Relaxed crystal structures

Co2TaSe2 (Pnma), relaxed in r2SCAN+rVV10:
{"group": "Pnma", "cell": {"a": 16.281, "b": 6.556, "c": 6.397}, "sites": [["Co", "8d", 0.175, 0.0373, 0.0377], ["Co", "8d", 0.1754, 0.0385, 0.657], ["Ta", "4c", 0.2337, 0.25, 0.3474], ["Ta", "4c", 0.2858, 0.25, 0.8485], ["Se", "4c", 0.0835, 0.25, 0.8479], ["Se", "4c", 0.3922, 0.25, 0.3443], ["Se", "8d", 0.0966, 0.0068, 0.3475]]}

Co2NbSe2 (Pnma), relaxed in r2SCAN+rVV10:
{"group": "Pnma", "cell": {"a": 16.249, "b": 6.588, "c": 6.438}, "sites": [["Co", "8d", 0.1748, 0.0376, 0.0369], ["Co", "8d", 0.1753, 0.0388, 0.6567], ["Nb", "4c", 0.2321, 0.25, 0.3468], ["Nb", "4c", 0.2877, 0.25, 0.8479], ["Se", "4c", 0.0838, 0.25, 0.8478], ["Se", "4c", 0.3908, 0.25, 0.3442], ["Se", "8d", 0.0957, 0.0075, 0.3469]]}

TaNi2Se2 (Pnma), relaxed in r2SCAN+rVV10:
{"group": "Pnma", "cell": {"a": 6.368, "b": 3.445, "c": 15.598}, "sites": [["Ta", "4c", 0.0934, 0.25, 0.2209], ["Ni", "4c", 0.4002, 0.75, 0.1768], ["Ni", "4c", 0.7854, 0.75, 0.1756], ["Se", "4c", 0.5914, 0.25, 0.1037], ["Se", "4c", 0.0935, 0.75, 0.0927]]}
